Relaxed surfaces of NZr2Al (P63/mmc)

Miller indices refer to the conventional cell with roughly a = 3.3 Å, c = 14.3 Å. A slab's termination, or an adsorbate's site, needn't be the most stable one. Unless it was free, the lattice is the bulk crystal's, which may come from another functional.

A (10-11) slab (16 Al, 16 N and 32 Zr atoms), relaxed in r2SCAN:
64
Lattice="3.2442 0 0 0 29.3382 0 0 0 26.0301" pbc="T T F"
N 0 0.217 7.806
Zr 1.622 8.384 8.334
Al 0 10.813 8.252
Zr 0 22.986 8.315
Al 1.622 25.404 8.269
Zr 1.622 1.144 8.634
N 0 6.948 8.807
Zr 0 15.812 8.792
N 1.622 21.553 8.803
Zr 0 27.843 8.977
Zr 1.622 13.159 9.142
Zr 1.622 5.615 9.574
Zr 0 20.23 9.587
Al 0 3.19 10.194
N 1.622 28.85 10.176
N 0 14.198 10.295
Al 1.622 17.796 10.251
Al 1.622 10.423 10.577
Al 0 25.045 10.578
Zr 1.622 22.611 10.924
Zr 0 7.973 10.956
Zr 0 0.528 11.447
Zr 1.622 15.19 11.504
N 1.622 6.494 11.614
N 0 21.131 11.607
Zr 0 12.533 11.84
Zr 1.622 27.179 11.77
Zr 0 5.098 12.355
Zr 1.622 19.757 12.386
Al 1.622 2.628 12.796
Al 0 17.299 12.844
N 0 28.251 12.954
N 1.622 13.604 13.076
Al 0 9.888 13.234
Al 1.622 24.556 13.186
Zr 0 22.098 13.644
Zr 1.622 7.418 13.675
Zr 1.622 29.322 14.19
Zr 0 14.676 14.26
N 0 6.023 14.416
N 1.622 20.724 14.423
Zr 0 26.665 14.526
Zr 1.622 11.989 14.584
Zr 1.622 4.544 15.074
Zr 0 19.244 15.106
Al 0 2.093 15.453
Al 1.622 16.81 15.452
N 1.622 27.657 15.735
Al 1.622 9.327 15.836
Al 0 24.059 15.779
N 0 13.005 15.854
Zr 1.622 21.624 16.443
Zr 0 6.901 16.456
Zr 0 28.696 16.888
Zr 1.622 14.012 17.053
N 1.622 5.569 17.223
N 0 20.302 17.227
Zr 1.622 26.043 17.238
Zr 0 11.372 17.396
Zr 0 4.133 17.696
Zr 1.622 18.869 17.715
Al 1.622 1.704 17.778
Al 0 16.451 17.762
N 1.622 12.3 18.224

A (10-11) slab (8 Al, 8 N and 16 Zr atoms), relaxed in r2SCAN with the first 12 atoms held:
32
Lattice="3.2442 0 0 1.6221 14.6691 0 0 0 25.8003" pbc="T T F"
Zr 3.244 7.961 10.962
Zr 3.244 0.537 11.421
N 1.622 6.527 11.636
Zr 3.244 12.518 11.851
Zr 3.244 5.094 12.311
Al 1.622 2.636 12.785
N 1.622 13.593 13.015
Al 3.244 9.881 13.245
Zr 1.622 7.423 13.719
Zr 1.622 -0.001 14.179
N 3.244 5.989 14.394
Zr 1.622 11.98 14.609
N 3.244 0.185 7.81
Zr 1.622 8.364 8.34
Al 3.244 10.756 8.285
Zr 1.622 1.121 8.623
N 3.244 6.932 8.815
Zr 1.622 13.158 9.008
Zr 1.622 5.609 9.575
Al 3.244 3.18 10.168
N 3.244 14.167 10.193
Al 1.622 10.398 10.611
Zr 1.622 4.54 15.067
Al 3.244 2.093 15.481
N 3.244 13.018 15.77
Al 1.622 9.367 15.87
Zr 3.244 6.892 16.454
Zr 1.622 14.05 16.914
N 1.622 5.558 17.221
Zr 3.244 11.399 17.298
Zr 3.244 4.136 17.703
Al 1.622 1.715 17.82

A (10-12) slab (8 Al, 8 N and 16 Zr atoms), relaxed in r2SCAN:
32
Lattice="3.2442 0 0 0 15.4552 0 0 0 25.4122" pbc="T T F"
Zr 1.622 0.728 7.753
Zr 1.622 8.057 8.452
N 0 6.558 8.668
Al 0 10.437 8.843
N 1.622 14.568 8.952
Zr 1.622 5.124 9.204
Al 0 2.622 9.368
Zr 1.622 12.678 9.959
Zr 0 15.306 10.23
Zr 0 7.209 10.952
Al 1.622 9.664 11.058
N 1.622 5.638 11.36
N 0 13.404 11.396
Al 1.622 1.665 11.895
Zr 0 4.145 11.867
Zr 0 11.557 12.618
Zr 1.622 14.246 12.794
Zr 1.622 6.203 13.546
Al 0 8.682 13.517
N 1.622 12.399 14.016
N 0 4.71 14.052
Al 0 0.684 14.354
Zr 1.622 3.139 14.46
Zr 1.622 10.497 15.183
Zr 0 13.125 15.453
Al 1.622 7.726 16.045
Zr 0 5.224 16.208
N 0 11.235 16.461
Al 1.622 15.366 16.57
N 1.622 3.79 16.745
Zr 0 2.291 16.96
Zr 0 9.62 17.659

A (20-23) slab (16 Al, 16 N and 32 Zr atoms), relaxed in r2SCAN with the first 31 atoms held:
64
Lattice="3.2442 0 0 1.6221 30.0033 0 0 0 27.2461" pbc="T T F"
Zr 1.622 3.841 11.523
Al 1.622 23.918 11.545
Zr 3.244 13.992 11.567
Zr 1.622 11.276 11.747
N 3.244 27.636 11.657
Al 3.244 1.35 11.769
Zr 3.244 21.427 11.791
N 1.622 19.937 12.331
Al 1.622 8.522 12.893
Zr 3.244 18.448 12.871
Zr 1.622 28.599 12.915
N 3.244 12.239 13.005
Zr 3.244 6.031 13.139
Al 1.622 15.957 13.117
Zr 3.244 25.883 13.096
N 1.622 4.541 13.679
Zr 3.244 3.052 14.219
Al 3.244 23.129 14.241
Zr 1.622 13.203 14.263
Zr 3.244 10.487 14.444
N 1.622 26.846 14.353
Al 1.622 0.561 14.466
Zr 1.622 20.638 14.488
N 3.244 19.148 15.027
Al 3.244 7.732 15.589
Zr 1.622 17.659 15.567
Zr 3.244 27.81 15.611
N 1.622 11.45 15.702
Zr 1.622 5.241 15.836
Al 3.244 15.168 15.814
Zr 1.622 25.094 15.792
Zr 3.244 7.497 7.859
Al 1.622 9.916 7.945
N 1.622 6.032 8.188
Zr 3.244 4.659 8.862
Zr 1.622 14.817 8.94
Zr 3.244 12.141 9.081
Zr 1.622 22.076 9.189
Al 3.244 24.497 9.222
Al 1.622 2.092 9.266
N 3.244 20.617 9.549
Zr 1.622 19.221 10.196
Zr 3.244 29.327 10.214
Al 3.244 9.315 10.256
N 1.622 13.069 10.315
Zr 1.622 6.836 10.444
Zr 1.622 26.668 10.431
Al 3.244 16.708 10.55
N 3.244 5.321 10.986
N 3.244 3.837 16.462
Zr 1.622 2.356 16.823
Al 1.622 22.358 16.834
Al 1.622 29.914 16.921
Zr 3.244 12.344 17.026
N 3.244 26.027 17.095
Zr 1.622 9.705 17.187
Zr 3.244 19.872 17.162
N 1.622 18.485 17.802
N 3.244 10.561 18.077
Al 1.622 14.624 18.082
Zr 3.244 17.022 18.16
Zr 1.622 26.922 18.286
Zr 3.244 24.316 18.545
N 1.622 25.233 19.444

A (11-20) slab (14 Al, 14 N and 28 Zr atoms), relaxed in r2SCAN:
56
Lattice="5.619 0 0 0 14.3975 0 0 0 24.7325" pbc="T T F"
Zr 1.742 1.167 7.514
Zr 1.742 6.032 7.514
Zr 3.877 8.365 7.514
Zr 3.877 13.231 7.514
N 0 0 7.637
N 0 7.199 7.637
Al 3.325 3.599 8.048
Al 2.294 10.798 8.048
N 2.81 0 9.06
Zr 4.664 1.273 9.13
Al 0.805 3.599 9.103
Zr 4.664 5.926 9.13
N 2.81 7.199 9.06
Zr 0.955 8.472 9.13
Al 4.814 10.798 9.103
Zr 0.955 13.124 9.13
N 0 0 10.738
Zr 1.886 1.298 10.713
Zr 1.886 5.901 10.713
N 0 7.199 10.738
Zr 3.733 8.496 10.713
Zr 3.733 13.1 10.713
Al 3.81 3.599 10.868
Al 1.809 10.798 10.868
N 2.81 0 12.366
Zr 4.685 1.243 12.366
Al 0.92 3.599 12.366
Zr 4.685 5.956 12.366
N 2.81 7.199 12.366
Zr 0.934 8.442 12.366
Al 4.699 10.798 12.366
Zr 0.934 13.154 12.366
Al 3.81 3.599 13.864
Al 1.809 10.798 13.864
N 0 0 13.994
Zr 1.886 1.298 14.019
Zr 1.886 5.901 14.019
N 0 7.199 13.994
Zr 3.733 8.496 14.019
Zr 3.733 13.1 14.019
Zr 4.664 1.273 15.602
Al 0.805 3.599 15.63
Zr 4.664 5.926 15.602
Zr 0.955 8.472 15.602
Al 4.814 10.798 15.63
Zr 0.955 13.124 15.602
N 2.81 0 15.672
N 2.81 7.199 15.672
Al 3.325 3.599 16.685
Al 2.294 10.798 16.685
N 0 0 17.096
N 0 7.199 17.096
Zr 1.742 1.167 17.218
Zr 1.742 6.032 17.218
Zr 3.877 8.365 17.218
Zr 3.877 13.231 17.218

A (10-13) slab (20 Al, 20 N and 40 Zr atoms), relaxed in r2SCAN:
80
Lattice="3.2442 0 0 0 33.3665 0 0 0 27.123" pbc="T T F"
N 0 33.132 7.628
Zr 0 31.298 8.477
Zr 1.622 0.582 8.617
N 1.622 7.625 8.644
Zr 1.622 14.573 8.563
N 0 24.235 8.6
Zr 1.622 25.759 8.606
Al 1.622 3.549 8.697
Zr 0 9.141 8.67
Al 0 20.137 8.712
Zr 0 6.121 8.935
Zr 0 17.181 8.898
Zr 1.622 22.737 8.915
Al 0 28.142 9.101
Al 1.622 11.53 9.169
N 1.622 31.971 9.822
N 0 15.222 9.938
Al 0 2.177 10.81
Al 1.622 18.814 10.888
Zr 1.622 29.879 10.859
Zr 1.622 7.819 11.019
Zr 0 13.216 10.958
Zr 0 24.468 10.97
N 1.622 22.874 11.124
N 0 6.227 11.151
Zr 0 21.313 11.348
Al 1.622 26.939 11.32
Zr 0 32.588 11.294
Zr 1.622 4.671 11.357
Al 0 10.279 11.41
Zr 1.622 15.893 11.366
N 0 30.534 12.297
N 1.622 13.854 12.416
Al 1.622 0.716 13.326
Zr 0 28.477 13.278
Zr 0 6.402 13.421
Zr 1.622 11.8 13.374
Al 0 17.412 13.378
Zr 1.622 23.074 13.383
N 1.622 4.793 13.562
N 0 21.476 13.562
Zr 0 3.185 13.702
Zr 1.622 19.878 13.74
Al 0 25.541 13.745
Zr 1.622 31.153 13.749
Al 1.622 8.87 13.797
Zr 0 14.476 13.845
N 1.622 29.099 14.707
N 0 12.418 14.826
Al 0 32.673 15.713
Zr 1.622 4.915 15.766
Zr 0 10.365 15.829
Al 1.622 16.014 15.803
Zr 0 21.64 15.775
Zr 1.622 27.06 15.757
N 0 3.359 15.972
N 1.622 20.078 15.999
Zr 1.622 1.767 16.104
Zr 0 18.485 16.153
Al 1.622 24.139 16.235
Zr 0 29.737 16.165
Al 0 7.409 16.313
Zr 1.622 13.074 16.264
N 0 27.73 17.185
N 1.622 10.982 17.301
Al 0 14.81 18.022
Al 1.622 31.423 17.954
Zr 0 3.466 18.188
Zr 1.622 20.216 18.208
Zr 0 25.772 18.225
Al 1.622 6.037 18.426
Al 0 22.816 18.411
Zr 0 0.445 18.453
N 1.622 1.961 18.479
Zr 1.622 9.004 18.506
Zr 1.622 17.193 18.517
N 0 18.718 18.523
Zr 0 11.655 18.646
Zr 1.622 28.38 18.56
N 0 9.82 19.496

A (20-21) slab (16 Al, 16 N and 32 Zr atoms), relaxed in r2SCAN with the first 25 atoms held:
64
Lattice="3.2442 0 0 1.6221 28.9318 0 0 0 27.0006" pbc="T T F"
Zr 1.622 12.603 11.454
Al 3.244 24.713 11.694
N 3.244 6.619 11.811
Al 1.622 17.457 11.927
Zr 1.622 0.635 12.168
Zr 1.622 22.311 12.401
N 3.244 13.784 12.51
Zr 1.622 5.256 12.619
Zr 1.622 26.932 12.852
Al 1.622 10.111 13.092
N 3.244 20.949 13.209
Al 3.244 2.855 13.326
Zr 1.622 14.965 13.566
Zr 3.244 7.709 13.799
N 3.244 28.113 13.908
Zr 1.622 19.586 14.017
Zr 3.244 12.33 14.25
Al 1.622 24.44 14.491
N 1.622 6.346 14.607
Al 3.244 17.184 14.724
Zr 3.244 0.362 14.964
Zr 3.244 22.039 15.197
N 1.622 13.511 15.306
Zr 3.244 4.983 15.415
Zr 3.244 26.66 15.648
N 3.244 21.149 7.866
Al 1.622 10.55 7.988
Zr 1.622 15.582 8.06
Zr 3.244 8.149 8.34
Zr 1.622 20.028 8.39
Zr 3.244 12.953 8.674
N 1.622 6.781 8.955
Al 3.244 17.665 9.34
Zr 3.244 0.976 9.435
Al 1.622 24.951 9.375
Zr 3.244 22.459 9.472
N 1.622 14.09 9.715
Zr 3.244 5.524 9.846
Zr 3.244 27.307 10.072
N 1.622 21.178 10.346
Al 3.244 10.394 10.353
Al 1.622 3.122 10.664
Zr 3.244 15.219 10.793
Zr 1.622 7.997 11.004
N 1.622 28.436 11.107
Zr 3.244 19.842 11.27
Al 3.244 9.816 15.738
Al 1.622 2.588 15.995
N 1.622 20.732 16.027
Zr 3.244 14.59 16.458
Zr 1.622 7.456 16.571
Zr 3.244 19.425 16.815
N 1.622 27.806 16.775
Zr 1.622 12.011 17.06
Al 1.622 16.998 17.054
Al 3.244 24.165 17.108
N 3.244 6.209 17.456
N 3.244 13.006 17.794
Zr 1.622 21.874 17.948
Zr 3.244 28.919 17.856
Zr 1.622 4.829 18.064
Al 3.244 2.452 18.343
Zr 1.622 26.325 18.496
N 3.244 27.342 19.206
